Relaxed point defects in Zn2Ge3O8 (P4332)

Each is one defect in a periodic cell, named by the atoms that it adds and removes. Nearby atoms may have rearranged, and its site needn't be the most stable one. Unless it was free, the lattice is the bulk crystal's, which may come from another functional.

O in place of one Ge atom (Ge23O65Zn16, charge -3, atomic moments summing to 0.9 μB), loosely relaxed in r2SCAN:
104
Lattice="8.2166 8.2166 0 8.2166 0 -8.2166 0 8.2166 -8.2166" pbc="T T T"
Zn 10.258 10.287 -14.396
Zn 14.363 14.341 -14.392
Ge 7.209 9.262 -13.406
O 13.18 13.161 -13.45
O 9.015 9.33 -13.29
Ge 13.35 11.333 -13.35
O 11.403 11.437 -13.296
Ge 11.284 13.358 -13.29
O 6.948 7.395 -13.206
Zn 16.406 12.382 -12.389
Zn 8.296 12.256 -12.263
O 9.036 7.264 -11.615
O 11.157 9.373 -11.599
O 13.135 11.188 -11.522
O 11.154 13.153 -11.473
Ge 7.186 7.158 -11.4
O 7.295 9.123 -11.443
Ge 9.34 9.161 -11.36
O 9.407 11.049 -11.278
O 7.239 5.326 -11.168
O 5.282 7.307 -11.118
Ge 11.275 11.23 -11.137
Zn 10.171 6.477 -10.276
Zn 6.148 10.283 -10.329
Zn 14.295 10.345 -10.257
Zn 10.253 14.331 -10.246
O 9.495 8.711 -9.65
O 7.35 3.325 -9.367
O 7.098 7.108 -9.41
O 11.483 11.195 -9.408
Ge 7.17 5.16 -9.266
Ge 5.116 7.211 -9.298
Ge 13.374 7.177 -9.262
Ge 9.235 3.11 -9.223
O 9.132 5.09 -9.162
O 6.994 11.43 -9.167
Ge 7.216 13.163 -9.226
O 5.357 5.354 -9.123
O 11.562 7.006 -9.05
O 3.283 7.096 -9.092
O 5.232 9.075 -9.065
O 9.09 13.342 -9.069
O 13.484 9.065 -9.049
O 9.056 10.722 -8.284
Zn 4.179 12.338 -8.262
Zn 12.335 12.348 -8.276
Zn 8.22 0.042 -8.202
Zn 8.335 8.506 -8.245
O 9.345 3.296 -7.407
O 7.392 5.276 -7.366
O 1.238 7.105 -7.266
O 9.452 7.056 -7.275
O 5.031 7.314 -7.304
O 13.251 7.33 -7.279
O 7.383 13.471 -7.321
Ge 9.211 5.186 -7.151
Ge 11.276 7.209 -7.195
Ge 3.058 7.258 -7.21
Ge 5.154 9.296 -7.247
Ge 13.337 9.312 -7.242
Ge 9.204 13.427 -7.229
O 11.195 5.242 -7.077
O 2.964 5.27 -7.105
O 11.47 9.037 -7.069
O 3.263 9.075 -7.106
O 9.259 11.462 -7.117
O 7 0.976 -7.013
O 5.021 2.916 -7.009
O 7.022 9.084 -6.974
O 5.018 11.103 -7.017
Zn 6.191 6.177 -6.149
Zn 10.32 10.189 -6.085
O 1.19 5.052 -5.387
O 4.955 4.972 -5.251
O 9.394 5.046 -5.33
O 3.211 7.011 -5.335
O 11.41 6.978 -5.293
O 5.26 9.335 -5.266
O 5.214 1.179 -5.247
Ge 5.172 3.153 -5.143
Ge 3.051 5.209 -5.106
Ge 7.207 9.242 -5.149
O 6.986 2.939 -5.017
O 3.173 3.237 -5.029
O 6.979 11.128 -5.036
O 7.094 7.352 -4.898
O 9.031 9.338 -4.943
Zn 4.169 8.154 -4.103
Zn 12.298 8.219 -4.099
O 4.906 3.015 -3.274
O 2.918 5.038 -3.282
O 2.868 1.245 -3.208
O 7.293 9.154 -3.17
Ge 3.095 3.159 -3.054
Ge 7.223 7.124 -3.071
Ge 9.266 9.232 -3.06
O 1.119 3.012 -2.986
O 9.1 7.41 -2.952
O 7.35 5.301 -2.898
O 5.337 7.261 -2.877
O 0.922 1.279 -1.187
O 2.91 3.23 -1.234
O 7.105 7.116 -1.137
O 5.39 5.341 -0.897

O in place of one Ge atom (Ge23O65Zn16, charge +1, atomic moments summing to 0.8 μB), loosely relaxed in r2SCAN:
104
Lattice="8.2166 8.2166 0 8.2166 0 -8.2166 0 8.2166 -8.2166" pbc="T T T"
Zn 10.267 10.299 -14.455
Zn 14.37 14.376 -14.32
Ge 7.209 9.259 -13.439
O 13.168 13.168 -13.416
O 9.043 9.303 -13.319
Ge 13.372 11.35 -13.339
O 11.406 11.41 -13.263
Ge 11.284 13.393 -13.297
O 7.097 7.391 -13.142
Zn 16.401 12.366 -12.353
Zn 8.241 12.304 -12.306
Zn 12.31 16.419 -12.312
Ge 9.317 9.262 -11.496
O 13.113 11.192 -11.458
O 11.143 13.155 -11.476
O 7.345 9.192 -11.413
O 11.126 9.363 -11.42
Ge 7.208 7.22 -11.316
O 9.395 11.09 -11.281
Ge 11.273 11.275 -11.288
O 7.348 5.404 -11.138
O 5.327 7.354 -11.096
O 9.09 7.502 -11.096
Zn 10.303 6.193 -10.31
Zn 6.092 10.266 -10.335
Zn 14.354 10.303 -10.264
Zn 10.248 14.362 -10.252
O 7.359 3.313 -9.39
O 11.423 11.257 -9.428
Ge 7.17 5.13 -9.262
O 7.087 7.129 -9.345
Ge 5.095 7.223 -9.284
Ge 13.333 7.175 -9.294
Ge 9.245 3.082 -9.244
O 5.351 5.347 -9.161
O 7.087 11.478 -9.214
Ge 7.216 13.339 -9.222
O 9.14 5.055 -9.149
O 11.519 7.047 -9.08
O 3.274 7.104 -9.084
O 13.456 9.064 -9.073
O 9.249 9.476 -9.065
O 5.246 9.103 -9.048
O 9.096 13.334 -9.036
O 9.266 10.797 -8.754
Zn 8.217 0.073 -8.245
Zn 4.177 4.171 -8.206
Zn 8.144 8.12 -8.028
O 9.336 3.267 -7.422
O 7.399 5.283 -7.378
O 9.257 11.094 -7.436
O 9.474 7.003 -7.284
O 5.032 7.322 -7.304
O 13.262 7.293 -7.306
Ge 13.351 9.281 -7.263
O 7.364 13.469 -7.31
Ge 9.216 5.132 -7.152
O 1.229 7.158 -7.25
Ge 11.298 7.184 -7.198
Ge 3.064 7.279 -7.206
Ge 5.138 9.318 -7.228
Ge 9.171 13.555 -7.209
O 11.202 5.231 -7.076
O 2.925 5.253 -7.139
O 11.487 9.009 -7.112
O 3.269 9.085 -7.1
O 7.002 0.935 -7.028
O 5.026 2.884 -7.047
O 7.002 9.17 -6.953
O 5.036 11.129 -7.013
Zn 6.179 6.15 -6.147
Zn 10.342 10.078 -6.055
O 1.182 4.928 -5.452
O 5.241 1.141 -5.266
O 4.943 4.933 -5.302
O 9.411 5.019 -5.334
O 3.172 6.98 -5.337
O 11.412 6.993 -5.304
Ge 5.176 3.12 -5.169
Ge 3.063 5.154 -5.167
O 5.225 9.36 -5.239
O 3.184 3.182 -5.073
Ge 7.187 9.253 -5.127
O 6.997 2.92 -5.047
O 6.969 11.134 -4.99
O 7.076 7.358 -4.938
O 9.01 9.338 -4.943
Zn 4.12 8.15 -4.103
O 4.916 3 -3.294
O 2.921 4.977 -3.35
O 2.871 1.216 -3.228
O 7.285 9.128 -3.173
Ge 3.098 3.1 -3.075
Ge 7.205 7.133 -3.122
Ge 9.271 9.207 -3.073
O 1.129 2.989 -3.001
O 9.078 7.389 -2.965
O 7.347 5.312 -2.885
O 5.321 7.248 -2.897
O 2.913 3.228 -1.258
O 0.936 1.258 -1.21
O 7.084 7.097 -1.14
O 5.378 5.297 -0.919
Zn 4.136 4.105 -0.032

Zn in place of one O atom (Ge24O63Zn17, charge +2), loosely relaxed in r2SCAN:
104
Lattice="8.2166 8.2166 0 8.2166 0 -8.2166 0 8.2166 -8.2166" pbc="T T T"
Zn 10.127 10.224 -14.356
Zn 14.349 14.354 -14.355
Ge 7.534 9.469 -13.597
Zn 9.233 7.226 -13.355
O 13.152 13.151 -13.429
Ge 13.345 11.331 -13.343
Ge 11.273 13.404 -13.326
O 7.229 7.315 -13.186
O 11.338 11.396 -13.25
Zn 12.336 8.214 -12.281
Zn 16.378 12.319 -12.316
O 10.988 9.403 -11.503
O 13.096 11.157 -11.464
O 11.14 13.177 -11.505
O 7.424 9.153 -11.38
Ge 7.126 7.207 -11.337
O 9.157 7.394 -11.291
Ge 11.289 11.312 -11.283
O 9.304 11.148 -11.152
O 7.311 5.395 -11.145
O 5.295 7.376 -11.131
Ge 9.268 9.212 -10.99
Zn 10.348 6.128 -10.253
Zn 6.155 10.302 -10.261
Zn 10.274 14.42 -10.326
Zn 14.347 10.296 -10.246
O 11.105 11.405 -9.451
O 7.362 3.31 -9.399
O 7.092 7.135 -9.383
Ge 7.16 5.125 -9.266
Ge 5.095 7.227 -9.301
Ge 13.308 7.208 -9.267
O 7.368 11.512 -9.322
Ge 9.249 3.066 -9.232
O 5.334 5.352 -9.166
O 9.174 9.449 -9.215
Ge 7.129 13.337 -9.231
O 9.138 5.046 -9.149
O 3.265 7.104 -9.099
O 11.485 7.118 -9.068
O 13.421 9.088 -9.053
Ge 9.24 11.31 -9.149
O 9.149 13.279 -9.104
O 5.223 9.098 -9.038
Zn 12.36 12.317 -8.266
Zn 8.17 8.196 -8.078
O 9.346 3.263 -7.405
O 7.389 5.282 -7.392
O 9.446 7.026 -7.283
O 5 7.312 -7.292
O 13.251 7.31 -7.293
O 9.358 11.489 -7.336
O 7.392 13.493 -7.346
Ge 9.208 5.146 -7.163
O 1.21 7.08 -7.209
Ge 3.08 7.235 -7.248
Ge 11.264 7.24 -7.177
Ge 5.103 9.311 -7.213
Ge 13.368 9.295 -7.225
Ge 9.203 13.331 -7.169
O 7.034 0.964 -7.115
O 2.965 5.273 -7.087
O 11.184 5.259 -7.082
O 5.034 2.906 -7.037
O 3.199 9.05 -7.047
O 11.489 9.054 -7.044
O 6.975 9.168 -6.967
O 4.997 11.117 -7.008
Zn 6.207 6.161 -6.158
Zn 10.262 10.228 -6.16
O 5.379 1.166 -5.273
O 4.986 4.952 -5.264
O 1.167 5.134 -5.312
O 9.4 5.055 -5.343
O 3.088 7.011 -5.273
O 11.413 7.004 -5.299
Ge 5.214 3.11 -5.158
O 5.205 9.359 -5.237
O 7.05 3.033 -5.074
O 3.195 3.211 -5.052
Ge 3.146 5.134 -5.116
Ge 7.193 9.263 -5.148
O 9.016 9.367 -4.975
O 6.95 11.142 -5.011
O 7.055 7.376 -4.93
Zn 4.122 0.068 -4.183
Zn 8.23 4.199 -4.085
O 4.959 2.97 -3.28
O 2.994 4.973 -3.304
O 2.888 1.215 -3.233
O 7.283 9.148 -3.182
Ge 3.132 3.082 -3.058
Ge 7.179 7.173 -3.113
Ge 9.282 9.224 -3.108
O 1.147 2.993 -2.998
O 9.061 7.408 -2.98
O 7.295 5.352 -2.886
O 5.291 7.291 -2.874
O 0.957 1.248 -1.229
O 2.917 3.212 -1.246
O 7.072 7.092 -1.136
O 5.319 5.318 -0.904
Zn 8.235 8.259 -0.082
Zn 4.105 4.101 -0.009

Zn in place of one O atom (Ge24O63Zn17, charge +4), loosely relaxed in r2SCAN:
104
Lattice="8.2166 8.2166 0 8.2166 0 -8.2166 0 8.2166 -8.2166" pbc="T T T"
Zn 10.742 10.63 -14.874
Zn 14.334 14.332 -14.412
Ge 6.966 9.283 -13.367
O 13.17 13.177 -13.432
Zn 9.256 7.091 -13.324
Ge 13.365 11.354 -13.327
Ge 11.272 13.413 -13.313
O 7.245 7.38 -13.178
O 11.376 11.441 -13.236
Zn 16.383 12.286 -12.322
O 7.455 9.173 -11.505
O 11.008 9.401 -11.548
O 13.105 11.171 -11.463
O 11.147 13.189 -11.494
Ge 7.146 7.155 -11.288
O 9.149 7.399 -11.306
Ge 11.298 11.325 -11.283
O 7.315 5.368 -11.157
O 9.319 11.132 -11.167
O 5.324 7.39 -11.132
Ge 9.329 9.212 -10.98
Zn 14.355 10.306 -10.275
Zn 10.266 14.427 -10.324
Zn 10.353 6.112 -10.234
Zn 6.143 10.346 -10.227
O 11.109 11.378 -9.452
O 7.334 3.308 -9.383
O 7.109 7.128 -9.387
Ge 7.148 5.112 -9.25
Ge 5.094 7.22 -9.296
Ge 13.332 7.215 -9.287
O 7.38 11.526 -9.33
Ge 7.168 13.359 -9.252
Ge 9.205 3.08 -9.244
O 9.117 5.053 -9.151
O 5.33 5.348 -9.183
O 9.134 9.441 -9.232
Ge 9.244 11.307 -9.151
O 3.268 7.098 -9.098
O 11.504 7.118 -9.084
O 13.477 9.095 -9.055
O 9.165 13.279 -9.102
O 5.272 9.087 -9.044
Zn 12.36 12.314 -8.278
Zn 8.219 0.067 -8.236
Zn 8.169 8.186 -8.064
O 9.273 3.271 -7.407
O 7.373 5.277 -7.385
O 7.406 13.499 -7.353
O 9.446 7.022 -7.292
O 5.034 7.286 -7.303
O 13.245 7.328 -7.297
Ge 13.3 9.302 -7.268
O 9.361 11.481 -7.342
Ge 9.186 5.164 -7.155
O 1.216 7.092 -7.159
Ge 3.095 7.201 -7.248
Ge 11.258 7.234 -7.197
Ge 5.16 9.277 -7.214
Ge 9.21 13.316 -7.174
O 11.178 5.243 -7.087
O 2.971 5.262 -7.079
O 3.284 8.991 -7.07
O 11.451 9.057 -7.105
O 5.031 2.898 -7.013
O 7.007 9.206 -6.972
O 4.854 11.092 -7.007
O 7.032 0.922 -6.943
Zn 10.257 10.225 -6.161
Zn 6.225 6.176 -6.143
O 9.395 5.038 -5.343
O 1.17 5.099 -5.309
O 3.094 7.002 -5.263
O 11.389 7.002 -5.319
O 5.155 1.13 -5.225
O 4.995 4.973 -5.246
O 5.236 9.371 -5.242
Ge 5.152 3.159 -5.141
Ge 3.147 5.134 -5.097
Ge 7.215 9.274 -5.144
O 6.958 11.159 -5.052
O 7.004 2.901 -5.019
O 3.191 3.213 -5.039
O 9.031 9.391 -4.954
O 7.083 7.392 -4.94
Zn 8.222 4.156 -4.109
Zn 4.151 8.215 -4.085
Zn 12.191 8.194 -4.074
O 4.946 2.975 -3.263
O 2.992 4.965 -3.288
O 2.868 1.223 -3.161
O 7.291 9.16 -3.187
Ge 7.2 7.173 -3.126
Ge 9.262 9.232 -3.077
O 1.139 3.002 -2.975
Ge 3.118 3.08 -3.021
O 9.072 7.418 -2.984
O 7.322 5.35 -2.905
O 5.315 7.3 -2.885
O 0.919 1.259 -1.195
O 2.899 3.216 -1.203
O 7.097 7.104 -1.134
O 5.356 5.34 -0.929
Zn 4.146 4.175 -0.069

Zn in place of one O atom (Ge24O63Zn17, charge -2), loosely relaxed in r2SCAN:
104
Lattice="8.2166 8.2166 0 8.2166 0 -8.2166 0 8.2166 -8.2166" pbc="T T T"
Zn 12.296 12.285 -16.409
Zn 16.43 16.423 -16.422
Zn 10.235 10.249 -14.519
Zn 14.383 14.358 -14.37
O 13.151 13.179 -13.563
Ge 7.199 9.21 -13.39
Ge 13.349 11.333 -13.424
O 9.006 9.304 -13.254
Ge 11.174 13.378 -13.26
O 7.079 7.333 -13.154
Zn 11.16 10.997 -12.597
Zn 16.309 12.271 -12.365
Zn 12.234 16.271 -12.306
O 11.091 9.307 -11.56
O 7.307 9.13 -11.404
O 11.505 13.914 -11.382
Ge 7.21 7.175 -11.324
Ge 9.317 9.233 -11.337
O 9.074 7.408 -11.19
O 9.248 11.162 -11.216
O 7.377 5.361 -11.144
O 5.345 7.344 -11.097
O 13.771 11.746 -11.038
Ge 12.046 12.161 -10.931
Zn 10.258 6.166 -10.313
Zn 14.405 10.211 -10.195
Zn 6.166 10.276 -10.247
Zn 10.186 14.53 -10.168
O 7.072 7.065 -9.363
O 9.266 9.464 -9.437
O 11.212 11.67 -9.352
O 7.394 3.245 -9.273
Ge 7.128 5.058 -9.301
Ge 5.096 7.197 -9.287
Ge 13.309 7.15 -9.296
Ge 9.326 11.297 -9.321
O 7.378 11.47 -9.344
Ge 9.235 3.047 -9.206
O 9.122 5.023 -9.167
O 5.285 5.305 -9.168
Ge 7.128 13.271 -9.25
O 9.103 13.263 -9.154
O 11.492 7.081 -9.134
O 5.24 9.057 -9.06
O 3.276 7.118 -9.022
O 13.448 9.03 -9.049
Zn 8.254 8.273 -8.314
Zn 4.214 4.14 -8.019
O 9.368 11.456 -7.46
O 9.302 3.265 -7.398
O 7.326 5.23 -7.423
O 9.4 7.049 -7.388
O 7.373 13.445 -7.367
O 1.213 6.996 -7.3
O 5.036 7.246 -7.314
O 13.221 7.264 -7.327
Ge 9.148 5.167 -7.181
O 11.095 5.256 -7.181
Ge 3.044 7.212 -7.168
Ge 11.218 7.193 -7.247
Ge 5.168 9.238 -7.233
Ge 13.325 9.215 -7.222
Ge 9.185 13.316 -7.167
O 2.941 5.236 -7.058
O 3.261 9.015 -7.102
O 11.446 9.029 -7.133
O 7.073 9.097 -7.061
O 5.108 11.053 -7.148
O 6.987 0.871 -6.997
O 5.055 2.817 -6.991
Zn 10.216 10.225 -6.231
Zn 6.19 6.126 -6.143
O 9.174 5.225 -5.364
O 11.331 6.987 -5.403
O 4.937 4.885 -5.278
O 1.155 4.957 -5.343
O 3.15 6.938 -5.302
O 5.343 9.069 -5.343
O 5.205 1.072 -5.233
Ge 7.218 9.174 -5.231
Ge 5.143 3.056 -5.115
Ge 3.041 5.125 -5.102
O 6.971 11.06 -5.116
O 6.952 2.869 -5.027
O 3.165 3.141 -5.039
O 7.158 7.277 -4.95
O 9.034 9.335 -4.986
Zn 8.186 4.1 -4.166
Zn 4.119 8.138 -4.135
O 2.953 4.923 -3.288
O 2.849 1.154 -3.2
O 4.91 2.936 -3.24
O 7.268 9.105 -3.218
Ge 3.089 3.032 -3.052
Ge 7.177 7.113 -3.137
Ge 9.234 9.21 -3.1
O 1.103 2.951 -2.987
O 9.028 7.4 -2.981
O 7.271 5.297 -2.912
O 5.305 7.24 -2.901
O 0.903 1.21 -1.199
O 2.891 3.154 -1.236
O 7.066 7.052 -1.138
O 5.309 5.266 -0.925

Zn in place of one O atom (Ge24O63Zn17, charge +3, atomic moments summing to 0.7 μB), loosely relaxed in r2SCAN:
104
Lattice="8.2166 8.2166 0 8.2166 0 -8.2166 0 8.2166 -8.2166" pbc="T T T"
Zn 10.456 10.446 -14.629
Zn 14.339 14.342 -14.392
Ge 7.228 9.342 -13.454
O 13.167 13.163 -13.43
Zn 9.233 7.18 -13.342
Ge 13.369 11.342 -13.341
Ge 11.281 13.415 -13.32
O 7.206 7.329 -13.173
O 11.37 11.425 -13.248
Zn 12.351 8.218 -12.289
Zn 16.386 12.308 -12.317
O 10.982 9.404 -11.547
O 13.1 11.155 -11.469
O 11.148 13.178 -11.502
O 7.399 9.156 -11.414
Ge 7.122 7.171 -11.304
O 9.135 7.398 -11.3
Ge 11.294 11.314 -11.283
O 9.306 11.147 -11.169
O 7.308 5.373 -11.143
O 5.295 7.361 -11.123
Ge 9.272 9.222 -11.014
Zn 14.351 10.298 -10.261
Zn 10.272 14.415 -10.325
Zn 10.341 6.133 -10.244
Zn 6.141 10.327 -10.241
O 11.106 11.388 -9.454
O 7.348 3.306 -9.39
O 7.094 7.125 -9.381
Ge 7.149 5.114 -9.251
Ge 5.09 7.218 -9.291
Ge 13.317 7.209 -9.279
O 7.373 11.518 -9.326
Ge 9.226 3.076 -9.245
O 5.329 5.344 -9.163
O 9.156 9.445 -9.243
Ge 9.24 11.304 -9.153
Ge 7.146 13.347 -9.242
O 9.126 5.052 -9.146
O 3.263 7.096 -9.093
O 11.492 7.12 -9.077
O 13.441 9.091 -9.059
O 9.156 13.276 -9.103
O 5.249 9.089 -9.039
Zn 12.355 12.309 -8.267
Zn 8.182 8.195 -8.092
O 9.283 3.272 -7.411
O 7.383 5.282 -7.383
O 7.4 13.496 -7.351
O 9.45 7.032 -7.285
O 5.014 7.301 -7.294
O 13.245 7.317 -7.299
O 9.361 11.483 -7.34
Ge 9.198 5.167 -7.16
O 1.213 7.092 -7.186
Ge 3.087 7.215 -7.244
Ge 11.265 7.24 -7.187
Ge 5.148 9.299 -7.215
Ge 13.342 9.299 -7.249
Ge 9.206 13.323 -7.172
O 2.966 5.265 -7.08
O 11.181 5.252 -7.085
O 3.253 9.024 -7.077
O 11.481 9.058 -7.063
O 7.023 0.934 -7.043
O 5.032 2.901 -7.019
O 7.003 9.175 -6.97
O 4.964 11.109 -7.009
Zn 10.263 10.229 -6.157
Zn 6.214 6.172 -6.149
O 4.988 4.966 -5.254
O 9.406 5.044 -5.346
O 1.164 5.129 -5.31
O 3.088 7.012 -5.27
O 11.409 7.008 -5.308
O 5.311 1.145 -5.239
O 5.224 9.361 -5.243
Ge 5.189 3.138 -5.145
Ge 3.143 5.139 -5.106
Ge 7.211 9.262 -5.147
O 7.029 2.974 -5.038
O 3.196 3.215 -5.043
O 9.03 9.374 -4.963
O 6.966 11.146 -5.026
O 7.073 7.38 -4.932
Zn 8.221 4.187 -4.103
Zn 12.281 8.247 -4.129
O 4.95 2.982 -3.268
O 2.984 4.976 -3.296
O 2.884 1.222 -3.2
O 7.291 9.153 -3.184
Ge 7.191 7.174 -3.116
Ge 9.279 9.224 -3.092
O 1.145 2.997 -2.988
Ge 3.126 3.088 -3.039
O 9.07 7.41 -2.978
O 7.309 5.354 -2.894
O 5.302 7.296 -2.881
O 0.943 1.255 -1.212
O 2.905 3.22 -1.224
O 7.082 7.098 -1.136
O 5.335 5.327 -0.915
Zn 0.01 0.055 -0.053
Zn 4.129 4.129 -0.03

Zn in place of one O atom (Ge24O63Zn17, charge -1, atomic moments summing to 0.8 μB), loosely relaxed in r2SCAN:
104
Lattice="8.2166 8.2166 0 8.2166 0 -8.2166 0 8.2166 -8.2166" pbc="T T T"
Zn 12.292 12.289 -16.428
Zn 16.426 16.42 -16.417
Zn 10.234 10.195 -14.553
Zn 14.384 14.359 -14.366
O 13.145 13.171 -13.531
Ge 7.216 9.215 -13.383
Ge 13.339 11.313 -13.444
O 7.101 7.331 -13.162
O 9.031 9.32 -13.24
Ge 11.23 13.447 -13.229
Zn 11.099 10.998 -12.574
Zn 16.311 12.271 -12.381
Zn 12.254 16.322 -12.292
O 11.105 9.33 -11.526
O 7.322 9.118 -11.402
O 11.493 13.996 -11.374
Ge 7.218 7.157 -11.337
Ge 9.323 9.219 -11.312
O 13.617 11.56 -11.295
O 9.08 7.392 -11.178
O 9.247 11.152 -11.209
O 7.34 5.339 -11.148
O 5.359 7.337 -11.107
Ge 11.983 12.246 -10.918
Zn 10.272 6.153 -10.308
Zn 14.389 10.217 -10.212
Zn 6.173 10.268 -10.249
Zn 10.145 14.582 -10.142
O 9.259 9.459 -9.421
O 11.217 11.67 -9.358
O 7.362 3.265 -9.323
Ge 7.151 5.082 -9.281
O 7.072 7.041 -9.35
Ge 5.096 7.182 -9.302
Ge 13.31 7.159 -9.29
Ge 9.309 11.296 -9.311
O 7.373 11.473 -9.347
Ge 9.218 3.042 -9.22
O 9.122 5.018 -9.154
O 5.276 5.245 -9.248
Ge 7.125 13.277 -9.248
O 9.103 13.264 -9.159
O 11.49 7.073 -9.118
O 5.245 9.041 -9.071
O 3.286 7.094 -9.021
O 13.456 9.039 -9.042
Zn 8.263 8.253 -8.293
Zn 4.217 4.133 -8.011
O 9.373 11.46 -7.46
O 9.302 3.246 -7.402
O 7.346 5.215 -7.397
O 9.408 7.027 -7.354
O 7.372 13.447 -7.364
O 1.223 6.995 -7.309
O 5.048 7.229 -7.325
O 13.227 7.268 -7.319
Ge 5.172 9.234 -7.252
Ge 9.178 5.143 -7.161
Ge 3.056 7.193 -7.167
Ge 11.228 7.206 -7.242
Ge 13.337 9.222 -7.215
O 5.099 11.054 -7.154
Ge 9.185 13.319 -7.164
O 2.95 5.231 -7.053
O 11.12 5.243 -7.131
O 3.277 8.998 -7.116
O 11.455 9.038 -7.136
O 7.061 9.085 -7.059
O 7.002 0.879 -6.989
O 5.068 2.823 -6.983
Zn 10.229 10.233 -6.231
Zn 6.186 6.117 -6.136
O 11.351 7.025 -5.395
O 4.943 4.885 -5.267
O 1.161 4.964 -5.343
O 9.281 5.132 -5.327
O 3.163 6.939 -5.302
O 5.318 9.15 -5.325
O 5.221 1.076 -5.229
Ge 7.216 9.193 -5.233
O 6.961 11.078 -5.151
Ge 5.151 3.059 -5.106
Ge 3.047 5.123 -5.096
O 6.962 2.873 -5.018
O 3.17 3.142 -5.033
O 7.133 7.294 -4.956
O 9.03 9.349 -4.996
Zn 8.162 4.101 -4.13
Zn 4.109 8.145 -4.131
O 2.961 4.923 -3.282
O 2.842 1.16 -3.191
O 4.913 2.929 -3.234
O 7.263 9.122 -3.232
Ge 7.163 7.129 -3.14
Ge 9.227 9.221 -3.112
O 1.098 2.958 -2.991
Ge 3.091 3.035 -3.048
O 9.016 7.41 -3.006
O 7.262 5.312 -2.913
O 5.298 7.257 -2.895
O 0.881 1.212 -1.207
O 2.879 3.154 -1.233
O 7.065 7.056 -1.14
O 5.307 5.274 -0.922

Zn in place of one Ge atom (Ge23O64Zn17, charge -2), relaxed in r2SCAN:
104
Lattice="8.2166 8.2166 0 8.2166 0 -8.2166 0 8.2166 -8.2166" pbc="T T T"
Zn 10.252 10.244 -14.378
Zn 14.362 14.366 -14.37
O 13.175 13.151 -13.465
Ge 7.222 9.239 -13.389
Ge 13.377 11.33 -13.359
O 11.416 11.408 -13.275
Ge 11.289 13.369 -13.313
O 7.032 7.357 -13.169
O 9.036 9.298 -13.223
Zn 8.232 12.304 -12.291
Zn 12.304 16.414 -12.312
O 13.15 11.183 -11.501
O 11.181 13.187 -11.502
Ge 7.19 7.15 -11.357
O 7.274 9.118 -11.433
O 11.126 9.378 -11.444
O 9.066 7.345 -11.303
Ge 9.298 9.201 -11.295
O 9.404 11.124 -11.311
Ge 11.308 11.279 -11.226
O 7.282 5.321 -11.147
O 5.292 7.282 -11.106
Zn 10.268 6.225 -10.302
Zn 6.165 10.295 -10.262
Zn 14.331 10.298 -10.265
Zn 10.26 14.346 -10.254
O 9.175 9.252 -9.482
O 11.273 11.373 -9.452
O 7.355 3.282 -9.36
O 7.083 7.066 -9.376
Ge 7.156 5.104 -9.259
Ge 5.098 7.183 -9.286
Ge 13.328 7.194 -9.277
O 7.223 11.505 -9.319
Ge 9.244 3.053 -9.215
Ge 7.184 13.278 -9.225
O 9.136 5.032 -9.147
O 5.343 5.311 -9.128
O 3.28 7.083 -9.075
O 11.498 7.081 -9.074
O 5.246 9.062 -9.057
Zn 9.248 11.153 -9.099
O 9.09 13.364 -9.07
O 13.454 9.081 -9.041
Zn 0.02 8.211 -8.191
Zn 8.237 8.234 -8.231
Zn 4.157 12.321 -8.247
Zn 12.324 12.317 -8.236
O 9.355 3.247 -7.397
O 7.391 5.243 -7.366
O 9.438 7.013 -7.285
O 5.042 7.298 -7.302
O 13.227 7.315 -7.295
O 7.363 13.501 -7.325
Ge 9.21 5.133 -7.156
O 1.236 7.061 -7.244
Ge 3.05 7.226 -7.184
Ge 11.256 7.228 -7.193
Ge 5.15 9.276 -7.238
Ge 13.338 9.291 -7.223
O 9.314 11.536 -7.197
O 11.189 5.24 -7.092
O 2.997 5.27 -7.064
O 3.264 9.05 -7.089
O 11.456 9.048 -7.063
Ge 9.191 13.349 -7.147
O 7.008 0.925 -6.997
O 5.028 2.893 -7.008
O 7.032 9.116 -6.992
O 5.034 11.095 -7.031
Zn 10.252 10.286 -6.179
Zn 6.186 6.148 -6.143
O 9.404 5.023 -5.342
O 1.204 5.141 -5.289
O 3.237 7.006 -5.302
O 11.403 6.98 -5.307
O 5.26 9.348 -5.26
O 5.229 1.14 -5.245
O 4.979 4.943 -5.228
Ge 7.232 9.247 -5.173
Ge 5.175 3.123 -5.13
Ge 3.08 5.195 -5.096
O 6.994 2.913 -5.029
O 3.19 3.214 -5.01
O 9.05 9.339 -4.958
O 6.99 11.129 -5.027
O 7.085 7.361 -4.926
Zn 8.22 12.356 -4.167
Zn 4.124 8.206 -4.094
O 4.929 2.966 -3.257
O 2.988 4.985 -3.266
O 2.881 1.203 -3.188
O 7.299 9.144 -3.185
Ge 7.201 7.149 -3.1
Ge 9.278 9.209 -3.079
O 1.136 2.983 -2.978
Ge 3.117 3.096 -3.05
O 9.085 7.394 -2.969
O 7.311 5.338 -2.917
O 5.313 7.299 -2.882
O 0.918 1.233 -1.194
O 2.916 3.195 -1.228
O 7.074 7.11 -1.139
O 5.342 5.337 -0.914
